Relaxed crystal structures

CdCl2 (R-3m), relaxed in rev-vdW-DF2:
{"group": "R-3m", "cell": {"a": 3.852, "c": 17.534}, "sites": [["Cd", "3a", 0, 0, 0], ["Cl", "6c", 0, 0, 0.2509]]}

Sb8Se3 (R-3m), relaxed in rev-vdW-DF2:
{"group": "R-3m", "cell": {"a": 4.24, "c": 62.303}, "sites": [["Sb", "6c", 0, 0, 0.0897], ["Sb", "6c", 0, 0, 0.1793], ["Sb", "6c", 0, 0, 0.3617], ["Sb", "6c", 0, 0, 0.4484], ["Se", "3a", 0, 0, 0], ["Se", "6c", 0, 0, 0.281]]}

Sb8Se3 (R-3m), relaxed in r2SCAN+D4:
{"group": "R-3m", "cell": {"a": 4.208, "c": 63.321}, "sites": [["Sb", "6c", 0, 0, 0.0906], ["Sb", "6c", 0, 0, 0.1789], ["Sb", "6c", 0, 0, 0.3612], ["Sb", "6c", 0, 0, 0.4486], ["Se", "3a", 0, 0, 0], ["Se", "6c", 0, 0, 0.2823]]}

ZrSe3 (P21/m), relaxed in rev-vdW-DF2:
{"group": "P2_1/m", "cell": {"a": 5.421, "b": 3.75, "c": 9.465, "beta": 97.4}, "sites": [["Zr", "2e", 0.2147, 0.25, 0.3418], ["Se", "2e", 0.0494, 0.25, 0.827], ["Se", "2e", 0.6094, 0.25, 0.8349], ["Se", "2e", 0.7369, 0.25, 0.4446]]}

Sb2Se (P-3m1), relaxed in rev-vdW-DF2:
{"group": "P-3m1", "cell": {"a": 4.213, "c": 16.992}, "sites": [["Sb", "2c", 0, 0, 0.3331], ["Sb", "2d", "1/3", "2/3", 0.105], ["Sb", "2d", "1/3", "2/3", 0.4268], ["Se", "1a", 0, 0, 0], ["Se", "2d", "1/3", "2/3", 0.8066]]}

Pt2S3 (R-3m), relaxed in rev-vdW-DF2:
{"group": "R-3m", "cell": {"a": 3.598, "c": 47.966}, "sites": [["Pt", "6c", 0, 0, 0.0506], ["Pt", "6c", 0, 0, 0.1487], ["S", "6c", 0, 0, 0.2572], ["S", "6c", 0, 0, 0.3587], ["S", "6c", 0, 0, 0.4602]]}

Pt2S3 (Pmmn), relaxed in rev-vdW-DF2:
{"group": "Pmmn", "origin": 2, "cell": {"a": 5.658, "b": 6.46, "c": 5.733}, "sites": [["Pt", "4c", 0, 0, 0], ["S", "4f", 0.0566, 0.25, 0.2885], ["S", "2b", 0.25, 0.75, 0.199]]}

Pd2S3 (Pmmn), relaxed in rev-vdW-DF2:
{"group": "Pmmn", "origin": 2, "cell": {"a": 5.845, "b": 6.25, "c": 5.676}, "sites": [["Pd", "4c", 0, 0, 0], ["S", "4f", 0.0667, 0.25, 0.2984], ["S", "2b", 0.25, 0.75, 0.1917]]}
